Relaxed surfaces of TaSc4C4 (C2/m)

Miller indices refer to the conventional cell with roughly a = 10.9 Å, b = 3.3 Å, c = 8.0 Å, beta = 119.5°. A slab's termination, or an adsorbate's site, needn't be the most stable one. Unless it was free, the lattice is the bulk crystal's, which may come from another functional.

A (001) slab (8 C, 8 Sc and 2 Ta atoms, net moment 0.4 μB), relaxed in r2SCAN:
18
Lattice="3.2686 0 0 -1.6343 5.4418 0 0 0 27.2876" pbc="T T F"
Sc 0 5.183 7.554
C 0 0.944 8.179
Sc 1.634 2.479 8.865
C 0 4.041 9.421
Ta 0 0.023 10.199
C 1.634 1.403 10.866
Sc 0 2.986 11.455
C 1.634 4.465 12.194
Sc 1.634 0.361 12.881
Sc 1.634 3.67 14.406
C 0 5.008 15.093
Sc 0 1.045 15.833
C 1.634 2.628 16.422
Ta 0 4.008 17.089
C 1.634 5.432 17.867
Sc 1.634 1.552 18.423
C 0 3.087 19.108
Sc 1.634 4.29 19.734

A (31-2) slab (20 C, 20 Sc and 5 Ta atoms, net moment 4.9 μB), relaxed in r2SCAN:
45
Lattice="7.2988 0 0 -0.0459 7.3245 0 0 0 24.4545" pbc="T T F"
Sc 2.79 6.049 7.264
C 2.114 0.719 7.558
Sc 4.47 1.286 7.641
Sc 1.31 2.888 7.613
C 0.755 5.236 7.606
C 5.163 6.544 7.617
C 6.563 2.108 7.725
Sc 5.952 4.446 7.667
Ta -0.035 7.298 7.81
Sc 2.203 0.845 9.765
C 0.041 0.033 9.856
C 4.429 1.441 9.912
Ta 6.534 2.211 9.905
C 1.426 2.917 9.876
Sc 0.657 5.096 9.91
Sc 5.133 6.562 9.949
Sc 3.681 3.526 10.013
C 5.814 4.299 9.962
Sc 1.427 3.025 12.075
Sc 4.485 1.436 12.246
C 6.598 2.237 12.174
C 3.699 3.629 12.238
Ta 5.835 4.367 12.227
C 0.672 5.104 12.217
Sc 7.185 7.297 12.208
C 5.072 6.497 12.28
Sc 2.944 5.708 12.379
Sc 0.69 5.207 14.441
Sc 6.537 2.171 14.506
Sc 3.714 3.637 14.544
C 5.856 4.434 14.492
Ta 5.136 6.522 14.55
C 7.241 7.293 14.542
C 4.377 1.376 14.598
C 2.945 5.816 14.578
Sc 2.214 0.564 14.69
Ta 4.407 1.435 16.645
C 5.107 6.626 16.73
Sc 7.246 0.122 16.814
C 6.507 2.189 16.837
C 3.616 3.498 16.848
Sc 5.718 4.287 16.788
Sc 3.061 5.845 16.841
C 2.303 0.689 16.897
Sc 1.581 2.684 17.19

A (101) slab (20 C, 20 Sc and 5 Ta atoms, net moment 4.9 μB), relaxed in r2SCAN:
45
Lattice="3.2686 0 0 0 16.4637 0 0 0 24.2829" pbc="T T F"
Sc 0 9.75 7.409
Sc 0 0.329 7.52
C 1.634 1.731 7.627
Sc 0 3.44 7.553
C 1.634 5.111 7.589
C 1.634 8.124 7.62
C 1.634 11.399 7.603
Sc 0 12.834 7.586
Ta 0 6.599 7.773
C 0 0.106 9.718
Ta 1.634 1.698 9.772
Sc 1.634 4.892 9.816
C 0 6.61 9.837
C 0 13.199 9.843
C 0 3.249 9.88
Sc 1.634 8.142 9.9
Sc 1.634 11.689 9.871
Sc 1.634 14.868 9.86
Sc 0 16.437 11.983
C 1.634 1.614 12.093
Sc 0 3.102 12.119
C 1.634 11.661 12.145
Ta 0 13.208 12.141
C 1.634 14.756 12.138
Sc 0 6.851 12.164
C 1.634 8.339 12.19
Sc 0 9.98 12.3
Sc 1.634 1.812 14.383
C 0 3.343 14.446
C 0 6.704 14.402
Sc 1.634 11.549 14.423
C 0 13.218 14.44
Sc 1.634 14.728 14.412
Sc 1.634 5.061 14.467
Ta 1.634 8.255 14.511
C 0 9.847 14.565
Ta 0 3.354 16.51
C 1.634 1.829 16.663
C 1.634 4.842 16.694
Sc 0 6.513 16.73
C 1.634 8.222 16.656
Sc 0 13.582 16.697
C 1.634 15.018 16.68
Sc 0 9.625 16.763
Sc 0 0.203 16.873
